Relaxed structures: amorphous SiO2/HfO2 with an oxide layer of 75% Ra and 25% Sc

Each slab has the added oxide between SiO2 below and HfO2 above. Learned potentials melted, quenched and relaxed it. DFT then relaxed only its middle, for up to 12 steps.

A slab (Hf24O105Ra6Sc2Si24), relaxed in r2SCAN:
161
Lattice="10.5 0 0 0 10.5 0 0 0 30" pbc="T T F"
O 0.8 4.905 5.302
O 2.121 7.28 5.286
O 0.813 2.128 5.647
O 3.674 9.359 5.591
O 4.831 1.484 5.696
O 10.127 7.461 5.657
O 3.021 3.514 5.763
Si 0.868 6.426 5.87
O 6.137 9.443 5.926
Si 1.425 3.586 6.051
O 0.05 10.174 6.06
Si 4.831 10.38 6.17
Si 3.241 7.932 6.258
O 5.405 4.219 6.436
O 4.287 6.705 6.442
Si 4.372 2.923 6.451
Si 9.913 8.779 6.611
O 6.742 6.724 6.679
Si 0.687 0.964 6.797
O 8.355 8.876 6.84
Si 6.857 8.357 6.923
Si 5.452 5.758 7.049
O 2.126 0.716 7.54
O 1.055 6.288 7.488
O 1.073 3.748 7.626
O 2.691 8.242 7.775
O 4.603 10.493 7.762
O 10.264 1.556 8.021
O 4.023 2.496 7.994
O 0.096 8.623 8.073
Si 3.498 0.993 8.392
Si 1.317 7.613 8.378
O 6.269 8.581 8.408
O 5.309 5.519 8.656
Si 0.381 2.865 8.78
O 7.815 5.352 9.33
O 9.665 3.614 9.511
Si 6.348 5.802 9.847
O 3.12 0.598 9.907
O 1.309 2.406 10.037
O 1.478 7.306 9.961
Si 6.76 8.838 9.958
O 8.322 9.354 10.041
Si 8.919 4.755 10.331
O 0.442 10.435 10.335
O 6.573 7.259 10.488
Si 1.718 0.921 10.7
O 10.024 5.79 10.864
O 5.761 9.593 10.919
Si 9.581 9.79 11.04
O 6.389 2.249 11.124
O 5.743 4.945 11.081
Si 0.467 7.044 11.215
O 8.152 4.177 11.648
O 10.117 8.33 11.59
Si 6.541 3.664 11.729
O 9.086 0.248 12.208
Ra 4.388 7.625 12.24
O 1.939 1.028 12.266
O 1.404 6.601 12.482
Ra 10.283 2.63 12.768
Ra 6.596 0.439 12.97
O 6.104 3.672 13.304
O 6.37 8.331 13.841
Si 0.953 6.345 14.054
O 4.841 5.873 14.281
O 0.184 4.966 14.355
Si 5.198 4.32 14.481
O 0.229 7.728 14.499
O 3.799 3.526 14.796
Ra 2.77 0.591 14.93
O 3.532 8.556 14.884
O 1.028 2.5 15.018
O 2.261 6.069 14.981
Si 6.784 8.213 15.36
O 8.316 7.559 15.52
Hf 1.904 4.044 15.635
O 6.122 4.065 15.821
Hf 3.952 6.972 15.827
Si 9.837 8.045 15.807
O 9.909 9.616 16.134
O 6.898 9.669 16.054
O 5.275 1.465 16.207
O 5.901 7.285 16.393
Ra 8.062 5.307 17.026
O 10.329 7.137 17.047
O 8.59 1.269 17.069
O 2.882 2.749 17.137
O 3.959 5.19 17.081
Hf 4.824 3.254 17.173
Si 9.819 0.214 17.341
Hf 6.675 0.633 17.294
O 0.775 4.439 17.347
O 0.812 0.808 17.496
O 2.749 7.249 17.912
Sc 1.247 2.581 18.263
Hf 1.006 6.237 18.388
O 5.939 2.189 18.568
O 5.78 4.846 18.846
O 9.462 10.051 18.819
Hf 4.157 6.06 18.997
O 6.279 10.2 19.093
O 2.466 5.002 19.397
O 9.58 5.455 19.372
O 10.059 2.373 19.678
Ra 2.491 9.637 19.758
O 2.244 2.16 19.91
O 0.576 7.536 19.923
O 4.83 7.752 19.876
Hf 6.044 1.372 20.441
O 7.921 7.931 20.447
Hf 9.463 0.61 20.463
O 7.629 2.719 20.724
Hf 6.187 8.882 20.68
Hf 9.42 3.918 20.759
Sc 6.14 4.335 20.771
O 4.705 2.792 20.859
Hf 2.878 3.692 20.87
Hf 9.503 6.927 20.855
O 4.348 5.277 21.168
O 4.747 10.434 21.208
O 0.579 0.041 21.282
O 7.639 0.083 21.272
O 0.628 4.935 21.344
O 7.959 5.314 21.31
O 2.566 3.858 22.893
O 6.064 3.86 22.895
O 9.565 3.855 22.897
O 2.566 9.106 22.909
O 6.064 9.108 22.909
O 9.565 9.104 22.907
O 2.566 1.132 23.096
O 6.069 1.133 23.098
O 9.566 1.127 23.101
O 2.565 6.385 23.093
O 6.071 6.384 23.098
O 9.568 6.382 23.094
Hf 0.817 0.018 23.392
Hf 4.316 0.02 23.392
Hf 7.815 0.018 23.394
Hf 0.816 5.27 23.379
Hf 4.317 5.272 23.379
Hf 7.818 5.27 23.382
Hf 2.567 2.609 24.478
Hf 6.067 2.608 24.479
Hf 9.567 2.604 24.481
Hf 2.567 7.851 24.488
Hf 6.068 7.853 24.49
Hf 9.568 7.851 24.488
O 0.819 3.899 24.849
O 4.313 3.9 24.849
O 0.817 1.46 24.91
O 4.317 1.461 24.909
O 7.817 1.459 24.914
O 7.812 3.897 24.851
O 0.816 6.704 24.91
O 4.316 6.705 24.908
O 7.822 6.704 24.912
O 0.817 9.146 24.864
O 4.315 9.146 24.864
O 7.812 9.144 24.865

A slab (Hf24O105Ra6Sc2Si24), relaxed in r2SCAN:
161
Lattice="10.5 0 0 0 10.5 0 0 0 30" pbc="T T F"
O 8.537 1.519 5.403
O 7.627 9.33 5.439
O 7.318 6.586 5.505
O 9.685 7.836 5.635
O 0.241 3.421 5.746
O 8.149 4.062 5.678
O 1.026 5.926 5.909
O 5.529 4.662 6.05
Si 7.677 0.293 6.134
Si 9.214 2.897 6.062
Si 8.112 7.9 6.069
Si 7.079 5.138 6.239
O 2.837 4.144 6.297
Si 1.261 4.443 6.547
Si 0.442 7.311 6.488
O 6.146 0.677 6.567
O 1.574 8.473 6.754
Si 4.309 4.074 6.975
O 4.557 2.524 7.288
O 8.451 0.153 7.551
O 9.367 2.627 7.66
O 7.882 7.853 7.69
O 7.405 5.312 7.831
Si 5.653 1.527 7.886
O 10.353 6.924 7.938
O 3.285 7.091 8.051
Si 2.449 8.462 8.137
O 0.984 4.418 8.166
Si 8.473 1.536 8.42
O 4.376 4.827 8.41
O 7.002 2.208 8.49
O 3.362 9.729 8.485
Si 7.291 6.694 8.679
O 5.745 7.101 8.828
Si 4.351 6.326 8.986
O 5.269 0.598 9.158
Si 10.466 7.771 9.379
O 1.504 8.3 9.474
Si 0.73 4.091 9.703
O 9.624 9.13 9.696
Si 3.958 10.433 9.832
O 9.065 1.172 9.877
O 1.02 2.558 10.017
O 9.657 4.3 10.09
O 7.825 6.377 10.134
O 3.137 1.213 10.389
O 10.252 6.712 10.549
O 1.722 4.983 10.601
O 4.101 6.127 10.562
Si 9.719 10.439 10.684
Si 9.095 5.625 10.795
O 3.938 9.351 11.007
O 0.797 0.284 11.116
Si 1.767 1.643 11.094
Si 2.879 5.609 11.541
Sc 2.018 8.844 11.964
O 8.855 10.284 12.073
O 8.653 5.27 12.3
O 2.538 6.967 12.296
O 0.145 8.503 12.293
O 3.426 4.47 12.548
O 1.975 2.284 12.55
O 8.059 7.846 12.666
Si 9.269 8.938 12.919
Ra 5.047 7.96 13.075
Si 8.141 6.369 13.412
Si 2.633 3.446 13.598
O 2.645 9.37 13.738
O 6.726 6.087 14.043
O 1.431 4.197 14.361
O 9.365 6.355 14.476
O 9.412 8.974 14.536
O 3.596 2.965 14.782
Ra 9.551 3.15 14.817
O 1.157 7.548 15.052
Si 2.342 8.686 15.2
Si 10.074 7.616 15.254
O 3.737 7.954 15.636
O 6.373 1.753 15.718
Ra 5.814 4.265 15.81
O 1.274 1.866 15.968
O 1.811 9.725 16.312
O 9.167 0.752 16.363
Hf 1.985 3.707 16.456
O 9.527 7.596 16.741
Ra 4.128 0.773 16.91
Ra 6.765 8.067 16.911
O 0.268 4.332 17.019
O 3.457 5.08 17.03
O 8.259 3.485 17.119
Hf 0.403 0.539 17.159
Hf 7.527 1.526 17.249
Sc 3.434 7.128 17.668
O 6.745 10.347 17.955
O 2.786 2.846 18.212
O 5.849 5.796 18.263
O 4.46 8.789 18.267
O 1.663 7.425 18.441
O 0.298 2.017 18.538
O 5.59 2.792 18.468
Hf 10.101 7.42 18.68
O 0.04 9.542 18.653
Hf 9.556 3.781 18.755
Hf 4.121 4.285 18.931
O 8.118 7.322 19.195
O 8.199 1.944 19.286
O 0.097 5.615 19.263
O 3.681 6.198 19.425
O 2.846 0.299 19.71
O 7.895 4.424 19.897
Hf 6.703 6.072 20.023
Hf 1.55 2.398 20.15
Hf 4.468 9.392 20.123
Hf 6.609 2.656 20.197
Ra 8.165 9.933 20.22
Hf 1.911 6.228 20.294
Hf 1.374 9.544 20.269
O 2.601 4.206 20.354
O 0.068 3.583 20.613
O 5.584 0.736 20.693
O 5.428 4.329 20.681
O 0.25 7.795 20.727
O 5.699 7.852 20.713
O 2.899 8.226 20.661
O 0.389 0.71 20.851
O 1.541 2.495 22.405
O 6.789 2.5 22.385
O 1.54 6 22.408
O 6.787 6.004 22.387
O 1.541 9.502 22.407
O 6.786 9.511 22.383
O 4.26 2.502 22.589
O 9.514 2.497 22.593
O 4.257 6.004 22.585
O 9.514 6 22.595
O 4.257 9.503 22.587
O 9.513 9.499 22.591
Hf 0.132 0.748 22.887
Hf 5.377 0.753 22.867
Hf 0.129 4.248 22.89
Hf 5.375 4.253 22.868
Hf 0.13 7.751 22.89
Hf 5.374 7.755 22.866
Hf 2.796 2.499 23.987
Hf 8.037 2.498 23.974
Hf 2.796 6.001 23.988
Hf 8.037 6.001 23.974
Hf 2.796 9.501 23.988
Hf 8.037 9.502 23.972
O 6.744 0.757 24.344
O 6.744 4.255 24.341
O 6.744 7.76 24.337
O 3.945 0.75 24.405
O 9.187 0.748 24.406
O 1.501 0.753 24.365
O 9.183 4.248 24.405
O 1.499 4.25 24.364
O 3.943 4.253 24.403
O 1.5 7.752 24.365
O 3.944 7.751 24.404
O 9.184 7.752 24.407

A slab (Hf24O105Ra6Sc2Si24), relaxed in r2SCAN:
161
Lattice="10.5 0 0 0 10.5 0 0 0 30" pbc="T T F"
O 0.289 7.352 5.483
O 8.168 8.371 5.482
O 7.539 0.433 5.641
O 5.524 9.154 5.613
O 8.546 5.795 5.691
O 2.95 8.216 5.688
O 7.878 3.098 6.017
Si 9.219 7.242 6.016
Si 7.068 9.426 6.083
O 3.415 0.221 6.344
Si 4.06 9.236 6.343
O 9.895 1.526 6.41
O 10.325 4.081 6.388
Si 1.636 7.568 6.409
Si 8.265 1.59 6.519
O 1.94 2.366 6.537
Si 8.732 4.411 6.51
Si 0.412 2.685 6.953
O 2.099 6.208 7.182
Si 2.875 1.327 7.387
O 9.375 7.399 7.633
O 1.203 8.597 7.599
O 7.112 9.356 7.715
O 4.313 8.902 7.894
O 4.19 2.051 8.033
O 7.849 1.303 8.097
O 8.316 4.594 8.053
O 9.588 9.929 8.347
Si 10.303 8.498 8.397
O 1.874 0.763 8.577
O 0.317 2.795 8.582
O 5.764 4.244 8.582
O 3.12 4.274 8.607
Si 2.657 5.803 8.657
Si 8.041 10.284 8.683
Si 4.426 3.384 8.936
O 3.954 6.67 9.113
Si 7.266 4.246 9.245
Si 4.21 8.229 9.359
Si 1.063 1.782 9.622
O 1.621 5.958 9.884
O 10.445 7.98 9.92
O 7.532 0.082 10.169
O 7.583 2.897 10.171
O 7.378 5.524 10.237
O 2.886 8.769 10.172
O 5.448 8.45 10.405
O 4.467 3.207 10.529
O 0.033 0.872 10.574
O 1.902 2.58 10.692
Si 0.458 6.683 10.741
O 3.738 0.615 10.796
O 9.932 5.391 10.91
Si 7.371 1.495 11.007
Si 3.068 9.788 11.398
Si 4.328 1.938 11.515
Si 8.421 5.764 11.45
O 5.918 1.603 11.721
O 8.642 7.254 12.04
Si 5.603 8.563 12.049
Si 0.287 0.52 12.138
O 0.956 7.068 12.238
O 1.701 10.128 12.215
O 8.306 1.228 12.308
O 4.116 9.199 12.52
O 6.724 9.643 12.484
Ra 1.607 4.09 12.555
O 7.858 4.949 12.741
O 9.737 9.864 12.731
O 5.845 7.207 12.84
O 3.74 2.308 12.954
Si 8.075 10.146 13.23
O 0.437 1.638 13.317
Hf 10.261 7.907 13.691
Hf 7.535 6.643 13.927
Ra 6.207 3.253 14.063
O 8.256 8.649 14.212
O 7.862 0.532 14.6
O 9.531 6.399 14.599
Ra 2.915 0.37 14.738
Sc 9.485 1.656 14.88
O 0.988 8.598 15.166
O 6.503 5.819 15.291
O 8.407 3.098 15.633
O 4.423 3.255 16.077
O 10.129 0.728 16.434
O 2.099 2.113 16.642
Ra 4.474 6.031 16.805
O 3.465 8.948 16.935
Ra 7.784 9.536 16.874
Hf 1.382 8.601 17.144
Si 3.505 2.69 17.252
Hf 7.754 3.031 17.486
O 6.92 1.359 17.862
Sc 0.694 1.482 17.95
O 6.502 4.452 17.946
O 10.012 8.475 18.05
O 4.183 1.405 18.071
O 1.876 6.913 18.08
O 9.584 3.013 18.342
O 3.059 3.873 18.317
O 1.759 10.221 18.34
Hf 3.78 9.977 18.692
Ra 9.657 5.824 18.854
O 5.864 9.695 18.867
O 5.891 6.658 19.033
O 9.991 0.484 19.4
Hf 5.993 1.364 19.797
O 7.43 2.97 19.878
Hf 6.072 4.722 19.885
O 3.894 8.311 19.926
O 1.058 2.48 19.953
O 8.026 8.239 20.007
Hf 9.753 9.108 19.958
Hf 2.425 6.96 20.057
Hf 9.261 2.122 20.187
O 4.78 3.036 20.191
Hf 6.046 8.154 20.183
Hf 2.707 3.565 20.281
O 0.898 8.181 20.436
O 1.29 5.258 20.48
O 4.064 5.474 20.546
O 4.379 0.362 20.58
O 7.824 0.552 20.611
O 7.751 5.451 20.633
O 2.603 1.707 22.186
O 6.099 1.704 22.185
O 9.602 1.702 22.185
O 2.595 6.956 22.18
O 6.102 6.953 22.182
O 9.604 6.953 22.183
O 2.6 4.429 22.376
O 6.102 4.428 22.376
O 9.601 4.424 22.372
O 2.602 9.681 22.377
O 6.101 9.677 22.374
O 9.602 9.677 22.373
Hf 0.852 0.297 22.668
Hf 4.352 0.298 22.669
Hf 7.852 0.295 22.667
Hf 0.85 5.547 22.664
Hf 4.351 5.545 22.664
Hf 7.853 5.544 22.665
Hf 2.601 2.962 23.769
Hf 6.101 2.96 23.768
Hf 9.601 2.96 23.767
Hf 2.6 8.21 23.765
Hf 6.101 8.21 23.764
Hf 9.601 8.209 23.765
O 0.852 1.669 24.14
O 4.352 1.67 24.141
O 7.851 1.668 24.136
O 0.851 6.918 24.138
O 4.347 6.92 24.132
O 7.853 6.918 24.135
O 0.849 4.111 24.194
O 4.351 4.112 24.194
O 7.853 4.111 24.195
O 0.85 9.361 24.194
O 4.352 9.36 24.194
O 7.85 9.359 24.194

A slab (Hf24O105Ra6Sc2Si24), relaxed in r2SCAN:
161
Lattice="10.5 0 0 0 10.5 0 0 0 30" pbc="T T F"
O 8.62 4.161 5.304
O 5.714 4.137 5.496
O 0.747 5.16 5.462
O 2.702 7.331 5.589
O 5.277 7.773 5.776
O 3.892 2.138 5.924
O 7.341 6.293 5.913
Si 7.195 4.681 5.974
Si 10.064 4.243 6.123
O 3.81 9.864 6.101
O 3.202 4.806 6.212
Si 2.022 5.938 6.178
Si 4.367 3.67 6.346
Si 3.845 8.242 6.343
O 0.061 2.708 6.473
Si 6.628 7.547 6.629
O 7.486 8.92 6.562
O 9.301 0.423 6.742
Si 3.911 0.792 6.882
Si 8.727 9.537 7.393
O 7.202 4.192 7.512
O 9.757 8.275 7.475
Si 9.943 1.676 7.597
O 9.688 4.899 7.575
O 1.394 6.51 7.561
O 2.667 0.768 7.892
O 5.21 1.019 7.878
O 4.679 3.568 7.936
O 3.847 7.892 7.947
O 6.277 7.185 8.196
Si 0.535 7.675 8.282
Si 8.517 4.153 8.432
O 8.979 2.593 8.548
O 1.433 8.998 8.525
O 0.371 0.977 8.728
O 8.257 10.079 8.843
Si 1.675 0.043 8.929
Si 5.148 2.332 8.864
Si 4.896 7.31 9.054
O 4.361 5.852 9.579
O 6.475 2.623 9.718
O 2.025 4.638 9.684
O 8.206 5.025 9.717
O 0.241 6.891 9.687
O 3.911 2.197 9.897
O 2.272 0.189 10.437
Si 0.892 5.599 10.39
O 4.82 8.106 10.432
Si 3.328 5.13 10.55
Si 8.269 10.018 10.483
Si 3.574 1.015 10.935
O 4.878 0.082 10.982
O 7.079 9.058 10.965
O 9.664 9.527 11.115
O 7.868 0.95 11.173
Si 7.081 2.353 11.204
O 10.322 4.732 11.159
Si 8.676 4.907 11.268
O 2.178 6.15 11.44
Si 5.539 9.159 11.454
O 8.136 3.443 11.701
O 4.076 4.273 11.656
O 8.268 6.136 12.139
O 5.876 2.388 12.295
O 3.371 1.769 12.377
O 1.109 8.3 12.398
Si 4.418 3.032 12.715
Si 10.251 9.241 12.666
Si 1.742 6.919 12.97
O 5.363 8.954 13.007
O 0.182 0.054 13.428
O 9.161 8.39 13.53
O 0.643 6.004 13.67
O 3.012 7.158 13.874
Sc 9.186 6.402 13.994
O 4.381 3.579 14.176
Ra 5.643 6.391 14.162
Ra 7.646 0.163 14.293
Ra 2.718 10.001 14.331
O 7.869 4.948 14.444
O 7.124 7.974 16.035
O 9.418 6.276 16.105
O 7.785 2.461 16.349
Hf 8.079 4.451 16.329
O 0.42 8.719 16.321
Ra 1.773 6.62 16.403
O 8.925 10.249 16.419
O 6.137 0.206 16.706
O 2.242 0.766 16.672
Ra 4.738 2.729 16.71
O 3.93 8.883 16.755
O 6.32 5.009 16.924
Hf 9.044 8.19 16.926
Sc 0.324 0.106 17.133
Hf 5.874 8.827 17.384
Hf 7.758 1.048 17.831
Hf 3.216 10.353 18.194
O 8.468 4.578 18.339
O 9.669 1.22 18.372
O 1.225 4.74 18.378
O 7.767 9.235 18.472
O 9.833 7.556 18.716
O 1.457 9.697 18.788
O 4.52 4.425 18.896
O 5.871 7.166 18.942
O 6.374 2.079 18.985
Hf 6.613 5.271 19.077
O 4.939 9.673 19.054
O 3.574 1.601 19.164
Hf 9.93 5.393 19.51
O 3.24 7.16 19.533
Hf 2.666 5.237 19.624
O 8.112 6.323 20.175
Ra 0.84 1.791 20.308
Hf 4.901 2.829 20.27
Hf 8.365 8.288 20.277
O 1.04 6.349 20.403
Hf 1.372 8.284 20.39
Hf 4.822 8.263 20.417
O 6.317 4.225 20.773
O 3.101 3.857 20.943
O 10.105 4.104 20.879
O 10.105 9.193 20.898
O 3.069 9.284 20.95
O 6.632 9.04 20.97
O 1.349 2.75 22.569
O 8.356 2.75 22.568
O 4.847 2.755 22.566
O 1.352 7.999 22.576
O 4.851 8.004 22.574
O 8.36 7.998 22.577
O 1.348 0.027 22.771
O 4.849 0.029 22.766
O 8.352 0.025 22.77
O 1.35 5.277 22.769
O 4.852 5.282 22.761
O 8.353 5.278 22.766
Hf 3.101 4.167 23.05
Hf 6.601 4.168 23.049
Hf 10.102 4.165 23.054
Hf 3.098 9.415 23.059
Hf 6.6 9.416 23.058
Hf 10.101 9.413 23.062
Hf 1.349 1.504 24.156
Hf 4.848 1.505 24.15
Hf 8.35 1.502 24.154
Hf 8.354 6.749 24.16
Hf 1.352 6.75 24.161
Hf 4.853 6.751 24.156
O 3.098 2.8 24.525
O 6.598 2.799 24.52
O 10.099 2.798 24.53
O 3.1 8.047 24.532
O 6.603 8.047 24.53
O 10.105 8.045 24.539
O 3.1 0.359 24.581
O 6.598 0.358 24.579
O 10.098 0.357 24.584
O 3.105 5.604 24.578
O 6.602 5.605 24.577
O 10.101 5.603 24.582

A slab (Hf24O105Ra6Sc2Si24), relaxed in r2SCAN:
161
Lattice="10.5 0 0 0 10.5 0 0 0 30" pbc="T T F"
O 6.755 5.609 5.443
O 3.919 6.022 5.433
O 10.026 8.776 5.449
O 9.316 6.219 5.45
O 8.464 3.611 5.617
O 1.366 6.71 5.616
O 8.96 0.891 5.832
Si 8.218 5.173 6.016
Si 10.4 7.28 6.017
O 2.693 2.35 6.13
Si 5.292 5.45 6.116
O 5.055 3.831 6.184
O 0.951 0.298 6.297
Si 9.948 10.167 6.3
Si 8.991 2.382 6.536
Si 2.692 6.386 6.467
O 4.995 1.237 6.824
Si 4.161 2.634 6.802
O 0.071 2.704 6.809
Si 1.38 1.749 6.895
O 3.12 7.67 7.361
O 5.299 9.043 7.436
O 5.401 6.365 7.483
O 2.547 5.173 7.56
O 8.339 5.241 7.635
O 10.437 7.407 7.648
O 9.418 9.768 7.798
O 8.08 2.36 7.89
Si 5.199 0.071 7.95
Si 4.609 7.704 8.018
O 3.86 3.095 8.324
O 1.715 1.569 8.459
Si 9.597 8.398 8.648
O 6.625 0.3 8.658
O 3.906 0.121 8.929
Si 3.162 4.442 8.888
O 8.208 7.57 8.917
Si 8.342 5.941 9.076
Si 7.524 1.524 9.151
Si 2.596 0.771 9.588
O 4.701 7.897 9.599
O 4.082 5.415 9.758
O 1.927 4.103 9.861
O 6.943 5.507 9.869
O 6.541 2.456 10.025
O 0.044 8.393 9.961
O 8.733 0.967 10.07
O 9.423 5.818 10.327
O 1.937 9.984 10.297
Si 4.017 6.814 10.571
O 2.776 1.831 10.793
O 2.516 7.366 10.807
Si 1.404 8.589 10.837
O 0.159 2.577 10.942
Si 1.708 3.059 11.09
Si 9.404 1.644 11.405
Si 6.374 5.49 11.399
Si 6.626 2.603 11.649
O 5.135 6.533 11.728
Si 9.071 6.446 11.811
O 8.252 2.777 11.904
O 5.878 4.05 11.94
O 8.999 8.062 12.192
O 7.664 5.85 12.335
O 1.071 8.623 12.427
O 5.93 1.512 12.543
O 9.728 0.698 12.602
O 1.992 3.588 12.554
O 10.318 6.239 12.875
Si 10.341 7.921 13.203
Ra 7.459 10.127 13.765
Ra 10.176 3.506 13.939
Ra 3.96 2.75 14.017
O 10.223 8.338 14.718
O 8.201 1.696 15.134
O 7.509 8.057 15.838
O 5.538 9.964 15.803
O 0.718 1.803 15.998
O 2.76 4.058 16.086
O 4.254 6.86 16.134
O 3.595 1.462 16.532
Hf 9.353 1.616 16.627
O 9.38 3.837 16.55
O 1.13 6.41 16.642
Sc 9.282 8.162 16.575
Ra 2.094 9.211 16.639
Hf 5.703 8.098 16.688
O 9.614 10.133 17.141
Hf 3.033 5.685 17.241
Sc 2.089 2.531 17.252
Hf 5.123 0.609 17.395
Hf 10.318 5.214 17.546
O 8.905 6.546 17.699
Ra 6.95 4.455 18.047
O 6.774 1.493 18.114
O 4.647 9.28 18.065
O 1.532 4.375 18.409
O 4.369 4.663 18.429
O 6.139 7.345 18.48
O 9.727 1.913 18.661
O 2.947 7.352 18.72
O 0.35 8.461 18.687
O 1.691 0.829 18.852
Hf 10.198 10.37 19.23
O 4.55 0.999 19.389
O 9.6 4.434 19.415
O 8.324 10.299 19.834
Si 9.411 2.888 19.934
Hf 4.737 8.091 19.886
Hf 6.648 1.037 20.161
Hf 1.593 7.875 20.217
Ra 8.223 7.475 20.299
O 7.955 2.593 20.433
Hf 4.345 4.442 20.448
Hf 1.246 4.497 20.433
Hf 2.929 0.893 20.456
O 2.773 3.028 20.515
O 3.092 9.304 20.472
O 2.753 5.758 20.656
O 5.472 6.226 20.797
O 0.332 6.341 20.826
O 5.844 9.576 20.78
O 0.212 2.686 20.887
O 5.538 2.819 20.877
O 0.532 9.626 20.897
O 4.184 0.942 22.526
O 9.434 0.947 22.524
O 4.188 4.443 22.527
O 9.437 4.449 22.525
O 4.189 7.948 22.529
O 9.441 7.941 22.527
O 1.459 0.942 22.72
O 6.708 0.944 22.723
O 1.462 4.443 22.722
O 6.712 4.444 22.721
O 1.467 7.942 22.72
O 6.715 7.941 22.722
Hf 0.345 2.693 23.007
Hf 5.594 2.694 23.01
Hf 0.347 6.194 23.011
Hf 5.598 6.193 23.011
Hf 0.347 9.691 23.007
Hf 5.595 9.692 23.011
Hf 2.93 0.941 24.109
Hf 8.179 0.943 24.108
Hf 2.93 4.44 24.11
Hf 8.182 4.443 24.11
Hf 2.933 7.942 24.112
Hf 8.184 7.942 24.111
O 1.781 2.69 24.536
O 4.221 2.692 24.479
O 7.031 2.695 24.538
O 9.472 2.695 24.476
O 1.783 6.193 24.54
O 4.225 6.19 24.48
O 7.035 6.192 24.539
O 9.475 6.193 24.482
O 1.782 9.691 24.536
O 4.225 9.694 24.484
O 7.033 9.691 24.537
O 9.474 9.695 24.475

A slab (Hf24O105Ra6Sc2Si24), relaxed in r2SCAN:
161
Lattice="10.5 0 0 0 10.5 0 0 0 30" pbc="T T F"
O 10.09 9.16 5.448
O 9.346 1.275 5.532
O 10.116 6.56 5.517
O 9.196 4.045 5.663
O 2.081 8.043 5.757
Si 0.441 7.893 6.029
O 7.469 5.895 6.198
Si 9.2 10.285 6.223
Si 9.087 5.543 6.308
O 4.703 9.292 6.347
O 7.614 9.796 6.32
O 5.853 1.203 6.514
Si 9.341 2.633 6.452
O 4.55 5.86 6.504
Si 3.198 8.731 6.829
Si 6.062 10.117 6.859
O 5.995 3.833 6.975
Si 6.083 5.442 6.971
O 8.076 2.392 7.432
O 0.166 2.857 7.354
O 2.293 9.936 7.423
Si 6.465 2.39 7.457
O 10.027 10.475 7.629
Si 3.392 6.002 7.705
O 0.282 7.858 7.67
O 1.754 5.787 7.772
O 9.614 5.577 7.885
O 3.493 7.612 7.982
Si 1.002 10.329 8.323
O 6.267 6.156 8.414
Si 0.398 6.431 8.481
O 6.15 9.936 8.475
O 3.85 4.76 8.675
O 1.461 1.271 8.904
Si 0.568 2.601 8.896
O 6.029 2.026 8.975
O 1.446 3.814 9.523
Si 5.908 0.566 9.613
O 9.723 2.112 9.69
O 1.145 9.419 9.697
Si 6.323 6.749 9.931
O 0.602 6.583 10.021
O 7.392 7.998 9.981
Si 2.9 4.455 10.054
O 4.911 7.383 10.322
O 9.27 9.646 10.407
O 4.677 0.225 10.513
O 7.361 0.518 10.471
Si 8.514 1.837 10.718
O 7.673 3.187 10.748
O 2.908 5.869 10.835
Si 7.808 9.228 10.95
O 9.216 5.437 10.997
O 6.688 5.586 11.021
Si 0.166 9.157 11.014
Sc 2.811 10.422 11.055
O 3.361 3.349 11.175
Si 7.935 4.615 11.522
Si 3.741 7.162 11.458
O 2.878 8.565 11.488
Si 0.012 6.255 11.556
O 10.3 7.88 11.893
O 1.047 2.375 11.982
O 0.767 10.325 11.983
O 9.114 1.398 12.143
O 7.321 9.132 12.417
Si 2.597 2.649 12.466
O 3.185 1.141 12.664
Si 0.151 1.208 12.681
O 0.705 5.649 12.804
O 4.363 7.006 12.893
O 8.024 4.328 13.068
Ra 5.169 9.702 13.733
O 2.467 3.51 13.835
Ra 6.212 5.777 14.118
O 0.147 1.115 14.235
O 4.921 3.567 14.569
Ra 8.568 2.579 15.136
Si 3.445 3.97 15.058
O 6.169 0.94 15.538
O 3.297 5.53 15.51
Ra 0.571 6.309 15.496
O 5.489 7.742 15.71
Ra 1.65 0.535 16.203
Sc 5.369 2.499 16.307
O 3.267 3.05 16.415
O 10.347 3.9 16.496
O 6.715 3.942 16.636
Hf 4.207 6.885 16.833
O 10.317 8.672 16.758
O 2.854 8.255 17.047
Ra 6.867 9.455 17.317
O 4.555 5.317 18.218
O 4.636 0.125 18.328
O 8.919 0.216 18.315
O 1.506 2.382 18.307
O 8.513 2.681 18.328
O 5.117 2.747 18.398
Hf 10.304 3.746 18.429
O 1.619 5.045 18.401
O 8.689 5.219 18.451
Hf 3.188 3.598 18.602
Hf 6.987 3.922 18.621
O 5.065 7.811 18.575
Hf 10.075 9.115 18.614
O 1.54 10.096 18.657
Hf 3.384 9.169 18.888
O 8.291 8.081 19.077
O 0.138 7.465 19.71
Hf 1.436 1.16 20.038
Hf 5.133 1.256 20.003
Hf 8.531 1.258 19.983
Hf 4.83 6.345 19.969
Hf 8.743 6.452 19.986
O 3.252 2.306 20.139
O 10.29 2.362 20.138
Hf 1.546 6.165 20.076
O 3.084 7.517 20.092
O 6.821 2.539 20.189
O 6.732 5.469 20.217
O 3.343 4.958 20.448
O 6.758 10.487 20.421
O 10.33 5.042 20.487
O 10.255 10.325 20.529
O 3.35 10.315 20.56
O 1.536 1.007 22.139
O 5.048 1.002 22.144
O 8.548 1.006 22.141
O 1.531 6.255 22.136
O 5.047 6.252 22.138
O 8.535 6.257 22.139
O 1.536 3.731 22.33
O 5.039 3.726 22.328
O 8.537 3.73 22.332
O 1.542 8.981 22.326
O 5.044 8.979 22.331
O 8.543 8.98 22.336
Hf 3.288 4.845 22.617
Hf 6.788 4.849 22.622
Hf 10.286 4.849 22.62
Hf 3.293 10.097 22.623
Hf 6.795 10.097 22.625
Hf 10.292 10.101 22.623
Hf 1.537 2.264 23.721
Hf 5.04 2.264 23.723
Hf 8.54 2.264 23.723
Hf 1.539 7.515 23.716
Hf 5.042 7.511 23.72
Hf 8.541 7.512 23.724
O 3.29 0.972 24.09
O 6.796 0.973 24.094
O 10.293 0.973 24.097
O 3.289 3.413 24.148
O 10.287 3.416 24.149
O 3.289 6.222 24.082
O 6.79 6.222 24.096
O 10.286 6.223 24.092
O 3.29 8.662 24.148
O 10.295 8.665 24.149
O 6.786 3.415 24.151
O 6.79 8.664 24.153
